Relaxed structures: β-Al0.25Ga1.75O3/β-Al1.5In0.5O3 on β-Al0.75Ga1.25O3(001)

Each layer is strained to the substrate's lattice, and an alloy is one ordered cell. In a superlattice, the layers' middles were held while the interfaces relaxed.

A superlattice of the two layers (Al18Ga17In5O60), relaxed in r2SCAN:
100
Lattice="12.086 0 0 0 2.991 0 5.4765 0 28.4084" pbc="T T T"
O 1.767 0 0.517
O 7.877 1.496 0.68
Ga 10.686 0 1.132
Ga 4.717 1.496 1.231
O 5.737 0 1.47
O 11.661 1.496 1.492
Ga 1.483 1.496 1.714
Al 7.549 0 1.812
O 9.347 0 2.438
O 3.349 1.496 2.469
O 7.344 1.496 3.143
O 1.312 0 3.163
Ga 9.207 1.496 3.847
Ga 3.171 0 3.877
O 5.078 0 4.215
O 11.077 1.496 4.226
Ga 12.093 0 4.498
Ga 6.094 1.496 4.536
O 8.795 0 5.012
O 2.812 1.496 5.047
O 12.553 0 6.266
O 6.48 1.496 6.33
Ga 9.271 0 6.781
Ga 3.303 1.496 6.814
O 4.315 0 7.106
O 10.28 1.496 7.081
Al 6.132 0 7.442
Ga 12.182 1.496 7.432
O 7.948 0 8.09
O 1.981 1.496 8.127
O 12.011 0 8.828
O 5.946 1.496 8.783
Ga 13.898 0 9.53
Ga 7.807 1.496 9.492
O 9.693 1.496 9.848
O 3.698 0 9.878
Ga 10.696 0 10.146
Ga 4.725 1.496 10.213
O 7.379 0 10.659
O 13.54 1.496 10.699
O 11.115 0 11.917
O 5.142 1.496 12.027
Ga 7.841 0 12.44
Ga 14.097 1.496 12.43
O 8.846 1.496 12.686
O 3.005 0 12.821
Ga 10.718 1.496 13.068
Al 4.843 0 13.18
O 12.691 1.496 13.636
O 6.625 0 13.856
O 10.496 0 14.477
O 4.703 1.496 14.547
In 12.583 0 15.162
Al 6.525 1.496 15.249
O 8.365 1.496 15.501
O 14.659 0 15.606
Al 9.263 0 15.805
Al 3.474 1.496 15.833
O 6.262 0 16.401
O 12.077 1.496 16.487
O 9.641 0 17.541
O 3.945 1.496 17.508
Al 12.591 1.496 18.118
Al 6.663 0 18.161
O 13.466 0 18.426
O 7.563 1.496 18.415
Al 9.378 1.496 18.684
In 15.568 0 18.878
O 11.247 1.496 19.249
O 5.534 0 19.582
O 9.187 0 20.097
O 15.56 1.496 20.43
In 11.239 0 20.801
Al 5.343 1.496 20.995
O 13.341 0 21.254
O 7.157 1.496 21.265
Al 8.044 0 21.51
Al 14.223 1.496 21.577
O 5.053 0 22.133
O 10.832 1.496 22.168
O 14.719 1.496 23.224
O 8.412 0 23.259
Al 11.327 1.496 23.815
Al 5.421 0 23.882
O 12.202 0 24.131
O 6.31 1.496 24.142
Al 8.137 1.496 24.405
In 14.279 0 24.594
O 10.004 1.496 24.983
O 16.355 0 25.274
O 7.947 0 25.812
O 14.284 1.496 26.146
In 10.016 0 26.557
Al 16.164 1.496 26.636
O 12.126 0 27.009
O 5.887 1.496 26.988
Al 6.795 0 27.2
Al 12.996 1.496 27.382
O 15.821 0 27.746
O 9.599 1.496 27.923
